Relaxed structures: P63/mmc WB2(0001) on I4/mcm TlInSe2(100)

14 cells of WB2(0001) on 2 of TlInSe2(100), with [5-4-10] along [010]; the film is strained by +1.5% and −0.3% in the plane and −0.2% along its normal. The learned potential PET-MAD placed the film on the substrate, for up to three pairs of terminations. DFT then relaxed up to 6 Å on each side of the interface, with the rest of the substrate held and the rest of the film rigid, and the same atoms of each slab alone.

The interface (112 B, 24 In, 48 Se, 24 Tl and 56 W atoms), relaxed in r2SCAN+rVV10:
264
Lattice="0 8.0701 0 -13.7324 0 0 0 0 50.4" pbc="T T F"
Se -6.873 1.442 6.661
Se -0.007 1.442 6.661
Se -10.309 6.632 6.66
Se -3.443 6.632 6.66
In -12.021 0.009 7.959
In -5.154 0.009 7.959
In -8.588 8.065 7.955
In -1.722 8.065 7.955
Tl -8.588 4.011 8.144
Tl -1.722 4.011 8.144
Tl -12.021 4.059 8.146
Tl -5.155 4.059 8.146
Se -10.299 1.412 9.399
Se -3.433 1.412 9.399
Se -6.868 6.66 9.397
Se -0.002 6.66 9.397
Se -6.866 2.636 10.668
Se 0 2.636 10.668
Se -10.299 5.432 10.667
Se -3.433 5.432 10.667
Tl -12.016 0 12.061
Tl -8.583 0 12.061
Tl -5.15 0 12.061
Tl -1.716 0 12.061
In -12.016 4.035 12.061
In -8.583 4.035 12.061
In -5.15 4.035 12.061
In -1.716 4.035 12.061
Se -10.299 2.634 13.462
Se -3.433 2.634 13.462
Se -6.866 5.436 13.462
Se 0 5.436 13.462
Se -6.866 1.401 14.694
Se 0 1.401 14.694
Se -10.299 6.669 14.694
Se -3.433 6.669 14.694
In -12.016 0 16.096
In -8.583 0 16.096
In -5.15 0 16.096
In -1.716 0 16.096
Tl -12.016 4.035 16.096
Tl -8.583 4.035 16.096
Tl -5.15 4.035 16.096
Tl -1.716 4.035 16.096
Se -10.299 1.401 17.497
Se -3.433 1.401 17.497
Se -6.866 6.669 17.497
Se 0 6.669 17.497
Se -6.866 2.634 18.73
Se 0 2.634 18.73
Se -10.299 5.436 18.73
Se -3.433 5.436 18.73
Tl -12.016 0 20.131
Tl -8.583 0 20.131
Tl -5.15 0 20.131
Tl -1.716 0 20.131
In -12.016 4.035 20.131
In -8.583 4.035 20.131
In -5.15 4.035 20.131
In -1.716 4.035 20.131
Se -10.299 2.634 21.532
Se -3.433 2.634 21.532
Se -6.866 5.436 21.532
Se 0 5.436 21.532
Se -6.866 1.401 22.765
Se 0 1.401 22.765
Se -10.299 6.669 22.765
Se -3.433 6.669 22.765
In -12.016 0 24.166
In -8.583 0 24.166
In -5.15 0 24.166
In -1.716 0 24.166
Tl -12.016 4.035 24.166
Tl -8.583 4.035 24.166
Tl -5.15 4.035 24.166
Tl -1.716 4.035 24.166
Se -10.317 1.444 25.526
Se -3.426 1.448 25.467
Se -0.018 6.65 25.53
Se -6.862 6.667 25.543
Se -7.408 3.019 27.039
Se -10.428 5.614 27.102
Se -3.783 4.331 27.177
Tl -2.787 7.104 27.375
Se -13.68 3.435 27.59
Tl -12.507 0.601 27.848
Tl -8.553 0.074 27.929
Tl -5.359 0.411 28.591
In -8.821 4.386 28.799
In -5.504 3.319 28.912
In -1.993 4.099 29.048
In -12.035 4.848 29.018
Se -10.341 2.058 29.65
Se -6.347 5.906 29.625
Se -0.461 6.823 29.629
Se -2.496 1.222 29.653
W -0.782 0.564 31.447
W -10.641 3.963 31.449
W -11.714 1.043 31.511
W -8.606 1.622 31.494
W -5.824 2.22 31.487
W -2.866 2.889 31.517
W -13.602 3.337 31.512
W -7.719 4.556 31.468
W -4.705 5.147 31.483
W -1.872 5.686 31.481
W -12.55 6.275 31.502
W -9.714 6.851 31.532
W -6.791 7.527 31.511
W -3.828 8.029 31.494
B -5.444 0.541 33
B -2.516 1.115 32.966
B -13.29 1.696 33.009
B -10.349 2.243 32.965
B -7.411 2.861 32.994
B -4.492 3.419 32.995
B -1.512 3.988 32.985
B -12.301 4.544 32.969
B -9.367 5.136 32.972
B -6.429 5.731 32.97
B -3.48 6.318 32.994
B -0.534 6.865 32.968
B -11.322 7.445 33.013
B -8.417 8.022 33.016
B -0.867 0.522 33.634
B -11.646 1.098 33.646
B -8.718 1.679 33.634
B -5.767 2.268 33.636
B -2.831 2.837 33.645
B -13.613 3.409 33.623
B -10.663 3.969 33.608
B -7.732 4.565 33.612
B -4.797 5.149 33.628
B -1.84 5.724 33.624
B -12.629 6.272 33.64
B -9.691 6.861 33.631
B -6.753 7.44 33.645
B -3.808 8.022 33.619
W -5.449 0.546 35.246
W -2.501 1.106 35.219
W -13.296 1.686 35.245
W -10.359 2.266 35.217
W -7.409 2.849 35.239
W -4.484 3.418 35.237
W -1.524 4.002 35.248
W -12.308 4.562 35.24
W -9.369 5.139 35.241
W -6.436 5.722 35.218
W -3.488 6.303 35.245
W -0.55 6.885 35.215
W -11.335 7.448 35.256
W -8.391 8.028 35.251
B -10.028 0.536 36.82
B -0.874 0.537 36.82
B -11.664 1.114 36.82
B -7.085 1.112 36.82
B -8.721 1.69 36.82
B -4.143 1.689 36.82
B -5.778 2.267 36.82
B -1.2 2.265 36.82
B -11.989 2.841 36.82
B -2.836 2.843 36.82
B -13.625 3.419 36.82
B -9.047 3.418 36.82
B -10.683 3.996 36.82
B -6.104 3.994 36.82
B -7.74 4.572 36.82
B -3.162 4.571 36.82
B -4.798 5.149 36.82
B -0.219 5.147 36.82
B -11.009 5.724 36.82
B -1.855 5.725 36.82
B -12.645 6.302 36.82
B -8.066 6.3 36.82
B -9.702 6.878 36.82
B -5.123 6.876 36.82
B -6.759 7.454 36.82
B -2.181 7.453 36.82
B -12.97 8.029 36.82
B -3.817 8.031 36.82
W -5.45 0.535 38.406
W -2.507 1.111 38.406
W -13.297 1.688 38.406
W -10.354 2.264 38.406
W -7.412 2.841 38.406
W -4.469 3.417 38.406
W -1.526 3.993 38.406
W -12.316 4.57 38.406
W -9.374 5.146 38.406
W -6.431 5.723 38.406
W -3.488 6.299 38.406
W -0.546 6.875 38.406
W -11.335 7.452 38.406
W -8.393 8.028 38.406
B -0.868 0.526 39.965
B -11.658 1.102 39.965
B -8.715 1.679 39.965
B -5.772 2.255 39.965
B -2.83 2.832 39.965
B -13.62 3.408 39.965
B -10.677 3.985 39.965
B -7.734 4.561 39.965
B -4.792 5.137 39.965
B -1.849 5.714 39.965
B -12.639 6.29 39.965
B -9.696 6.867 39.965
B -6.753 7.443 39.965
B -3.811 8.02 39.965
B -5.45 0.535 40.616
B -2.507 1.111 40.616
B -13.297 1.688 40.616
B -10.354 2.264 40.616
B -7.412 2.841 40.616
B -4.469 3.417 40.616
B -1.526 3.994 40.616
B -12.316 4.57 40.616
B -9.373 5.146 40.616
B -6.431 5.723 40.616
B -3.488 6.299 40.616
B -0.545 6.876 40.616
B -11.335 7.452 40.616
B -8.392 8.028 40.616
W -0.865 0.529 42.201
W -11.655 1.106 42.201
W -8.712 1.682 42.201
W -5.77 2.259 42.201
W -2.827 2.835 42.201
W -13.617 3.412 42.201
W -10.674 3.988 42.201
W -7.731 4.564 42.201
W -4.789 5.141 42.201
W -1.846 5.717 42.201
W -12.636 6.294 42.201
W -9.693 6.87 42.201
W -6.75 7.447 42.201
W -3.808 8.023 42.201
B -10.02 0.526 43.759
B -5.443 0.524 43.773
B -7.077 1.102 43.759
B -2.5 1.101 43.773
B -13.29 1.677 43.773
B -4.135 1.679 43.759
B -10.347 2.253 43.773
B -1.192 2.255 43.759
B -11.982 2.832 43.759
B -7.405 2.83 43.773
B -9.039 3.408 43.759
B -4.462 3.406 43.773
B -6.096 3.984 43.759
B -1.519 3.983 43.773
B -12.309 4.559 43.773
B -3.154 4.561 43.759
B -9.366 5.136 43.773
B -0.211 5.137 43.759
B -11.001 5.714 43.759
B -6.424 5.712 43.773
B -8.058 6.29 43.759
B -3.481 6.288 43.773
B -5.115 6.867 43.759
B -0.538 6.865 43.773
B -11.328 7.441 43.773
B -2.173 7.443 43.759
B -12.963 8.019 43.759
B -8.386 8.018 43.773

The strained slab of P63/mmc WB2(0001) alone (112 B and 56 W atoms), relaxed in r2SCAN+rVV10:
168
Lattice="0 8.0701 0 -13.7324 0 0 0 0 25.6" pbc="T T F"
W -0.907 0.53 6.65
W -11.697 1.106 6.651
W -8.755 1.683 6.65
W -5.811 2.259 6.65
W -2.869 2.836 6.65
W -13.659 3.412 6.65
W -10.716 3.988 6.65
W -7.774 4.565 6.65
W -4.831 5.141 6.65
W -1.888 5.718 6.65
W -12.678 6.294 6.65
W -9.735 6.871 6.65
W -6.793 7.447 6.65
W -3.85 8.023 6.65
B -5.49 0.539 8.134
B -2.547 1.115 8.134
B -13.337 1.692 8.134
B -10.394 2.268 8.134
B -7.452 2.844 8.134
B -4.509 3.421 8.134
B -1.567 3.997 8.134
B -12.356 4.574 8.134
B -9.414 5.15 8.134
B -6.471 5.727 8.134
B -3.528 6.303 8.134
B -0.586 6.88 8.134
B -11.375 7.456 8.134
B -8.433 8.032 8.134
B -0.91 0.537 8.767
B -11.7 1.114 8.767
B -8.757 1.69 8.767
B -5.814 2.267 8.767
B -2.872 2.843 8.767
B -13.662 3.42 8.767
B -10.719 3.996 8.767
B -7.776 4.572 8.767
B -4.833 5.149 8.767
B -1.891 5.725 8.767
B -12.681 6.302 8.767
B -9.738 6.878 8.767
B -6.795 7.455 8.767
B -3.853 8.031 8.767
W -5.488 0.538 10.386
W -2.545 1.115 10.386
W -13.335 1.691 10.386
W -10.393 2.268 10.386
W -7.45 2.844 10.386
W -4.507 3.421 10.386
W -1.565 3.997 10.386
W -12.354 4.574 10.386
W -9.412 5.15 10.386
W -6.469 5.726 10.386
W -3.526 6.303 10.386
W -0.584 6.879 10.386
W -11.373 7.456 10.386
W -8.431 8.032 10.386
B -10.069 0.538 11.969
B -0.915 0.54 11.969
B -11.704 1.116 11.969
B -7.126 1.115 11.969
B -8.762 1.693 11.969
B -4.183 1.691 11.969
B -5.819 2.269 11.969
B -1.24 2.268 11.969
B -12.03 2.844 11.969
B -2.876 2.846 11.969
B -13.666 3.422 11.969
B -9.088 3.421 11.969
B -10.723 3.999 11.969
B -6.145 3.997 11.969
B -7.781 4.575 11.969
B -3.202 4.573 11.969
B -0.26 5.15 11.969
B -4.838 5.151 11.969
B -11.049 5.726 11.969
B -1.896 5.728 11.969
B -12.685 6.304 11.969
B -8.107 6.303 11.969
B -9.743 6.881 11.969
B -5.164 6.879 11.969
B -6.8 7.457 11.969
B -2.221 7.456 11.969
B -13.011 8.032 11.969
B -3.857 8.034 11.969
W -5.491 0.538 13.555
W -2.548 1.114 13.555
W -13.338 1.69 13.555
W -10.395 2.267 13.555
W -7.453 2.843 13.555
W -4.51 3.42 13.555
W -1.567 3.996 13.555
W -12.357 4.573 13.555
W -9.414 5.149 13.555
W -6.472 5.726 13.555
W -3.529 6.302 13.555
W -0.586 6.878 13.555
W -11.376 7.455 13.555
W -8.433 8.031 13.555
B -0.909 0.529 15.114
B -11.698 1.105 15.114
B -8.756 1.681 15.114
B -5.813 2.258 15.114
B -2.87 2.834 15.114
B -13.66 3.411 15.114
B -10.718 3.987 15.114
B -7.775 4.564 15.114
B -4.832 5.14 15.114
B -1.89 5.717 15.114
B -12.679 6.293 15.114
B -9.737 6.869 15.114
B -6.794 7.446 15.114
B -3.851 8.022 15.114
B -5.491 0.538 15.765
B -2.548 1.114 15.765
B -13.338 1.691 15.765
B -10.395 2.267 15.765
B -7.452 2.843 15.765
B -4.51 3.42 15.765
B -1.567 3.996 15.765
B -12.357 4.573 15.765
B -9.414 5.149 15.765
B -6.471 5.726 15.765
B -3.529 6.302 15.765
B -0.586 6.878 15.765
B -11.376 7.455 15.765
B -8.433 8.031 15.765
W -0.906 0.532 17.35
W -11.696 1.109 17.35
W -8.753 1.685 17.35
W -5.81 2.261 17.35
W -2.868 2.838 17.35
W -13.657 3.414 17.35
W -10.715 3.991 17.35
W -7.772 4.567 17.35
W -4.829 5.144 17.35
W -1.887 5.72 17.35
W -12.677 6.296 17.35
W -9.734 6.873 17.35
W -6.791 7.449 17.35
W -3.849 8.026 17.35
B -10.061 0.529 18.908
B -5.483 0.527 18.922
B -7.118 1.105 18.908
B -2.541 1.103 18.922
B -13.331 1.68 18.922
B -4.175 1.681 18.908
B -10.388 2.256 18.922
B -1.233 2.258 18.908
B -12.022 2.834 18.908
B -7.445 2.833 18.922
B -9.08 3.411 18.908
B -4.503 3.409 18.922
B -6.137 3.987 18.908
B -1.56 3.986 18.922
B -12.35 4.562 18.922
B -3.194 4.564 18.908
B -9.407 5.138 18.922
B -0.252 5.14 18.908
B -11.041 5.716 18.908
B -6.464 5.715 18.922
B -8.099 6.293 18.908
B -3.522 6.291 18.922
B -5.156 6.869 18.908
B -0.579 6.868 18.922
B -11.369 7.444 18.922
B -2.213 7.446 18.908
B -13.003 8.022 18.908
B -8.426 8.021 18.922
